Relaxed surfaces of SrCaN (R-3m)

Miller indices refer to the conventional cell with roughly a = 3.7 Å, c = 39.7 Å. A slab's termination, or an adsorbate's site, needn't be the most stable one. Unless it was free, the lattice is the bulk crystal's, which may come from another functional.

A (0001) slab (2 Ca, 2 N and 2 Sr atoms), relaxed in r2SCAN+rVV10:
6
Lattice="3.6953 0 0 -1.8476 3.2002 0 0 0 24.5617" pbc="T T F"
Sr 0 0 7.775
N 1.848 1.067 9.113
Ca 0 2.133 10.396
Ca 1.848 1.067 14.165
N 0 2.133 15.448
Sr 0 0 16.787

A (0001) slab (2 Ca, 2 N and 2 Sr atoms), relaxed in r2SCAN+rVV10:
6
Lattice="3.6953 0 0 -1.8476 3.2002 0 0 0 24.8191" pbc="T T F"
Ca 0 0 7.779
N 1.848 1.067 8.904
Sr 0 2.133 10.391
Sr 1.848 1.067 14.428
N 0 2.133 15.915
Ca 0 0 17.04

A (0 1 -1 11) slab (10 Ca, 10 N and 10 Sr atoms), relaxed in r2SCAN+rVV10:
30
Lattice="3.6953 0 0 1.8476 17.7785 0 0 0 26.2552" pbc="T T F"
Sr 3.695 11.845 7.8
N 1.848 13.491 8.274
Ca 3.695 14.979 8.278
Sr 1.848 4.84 8.428
Ca 1.848 1.627 8.819
N 3.695 3.228 8.815
Sr 1.848 9.373 10.069
N 3.695 11.115 10.261
Ca 1.848 12.733 10.495
N 1.848 1.201 11.215
Ca 1.848 17.413 11.25
Sr 3.695 3.016 11.267
Sr 3.695 7.184 12.498
N 1.848 8.961 12.595
Ca 3.695 10.541 12.653
Ca 3.695 15.336 13.602
N 1.848 16.916 13.66
Sr 1.848 0.914 13.758
Sr 1.848 5.082 14.988
N 3.695 6.898 15.041
Ca 1.848 8.464 15.006
Ca 1.848 13.144 15.76
N 3.695 14.762 15.995
Sr 1.848 16.504 16.186
N 1.848 4.871 17.44
Ca 3.695 6.471 17.436
Sr 3.695 3.259 17.827
Ca 3.695 10.898 17.977
N 1.848 12.386 17.981
Sr 3.695 14.032 18.455

A (0 1 -1 14) slab (10 Ca, 10 N and 10 Sr atoms), relaxed in r2SCAN+rVV10 with the first 8 atoms held:
30
Lattice="3.6953 0 0 0 20.0355 0 0 0 24.5543" pbc="T T F"
Ca 0 14.585 10.454
Ca 0 18.8 11.967
Sr 1.848 8.868 12.063
N 1.848 0.361 12.152
N 0 10.604 12.403
Sr 0 2.096 12.492
Ca 1.848 12.2 12.588
Ca 1.848 16.415 14.1
Sr 1.848 13.872 7.724
Ca 0 3.665 7.783
N 1.848 5.192 8.033
Sr 0 6.892 7.953
N 0 15.496 8.298
Ca 1.848 16.979 8.436
Ca 1.848 1.17 9.849
Sr 0 11.265 9.875
N 0 2.744 10.001
N 1.848 12.972 10.164
Sr 1.848 4.56 10.418
Sr 0 6.405 14.136
N 0 18.028 14.39
N 1.848 8.221 14.553
Ca 0 9.794 14.705
Sr 1.848 19.735 14.679
Ca 0 14.021 16.118
N 1.848 15.504 16.256
N 0 5.773 16.522
Sr 1.848 4.073 16.601
Ca 1.848 7.299 16.771
Sr 0 17.129 16.83

A (01-18) slab (10 Ca, 10 N and 10 Sr atoms), relaxed in r2SCAN+rVV10:
30
Lattice="3.6953 0 0 0 15.8497 0 0 0 26.6475" pbc="T T F"
Sr 0 4.705 7.375
N 1.848 3.159 7.962
Ca 0 12.962 7.999
Sr 0 9.781 8.066
Ca 0 1.567 8.162
N 1.848 11.521 8.255
Sr 1.848 3.242 10.423
N 0 1.431 10.576
Ca 1.848 11.164 10.569
N 0 9.558 10.664
Sr 1.848 7.812 10.756
Ca 1.848 15.721 10.836
Sr 0 1.491 13.126
Ca 0 9.403 13.115
N 1.848 15.58 13.291
N 1.848 7.846 13.357
Sr 0 6.085 13.521
Ca 0 14.023 13.533
Ca 1.848 7.705 15.811
Sr 1.848 15.614 15.892
N 0 13.868 15.983
N 0 6.145 16.071
Ca 1.848 12.262 16.078
Sr 1.848 4.335 16.225
N 1.848 11.905 18.392
Ca 0 6.009 18.485
Ca 0 10.464 18.649
Sr 0 13.645 18.582
N 1.848 4.418 18.685
Sr 0 2.871 19.272
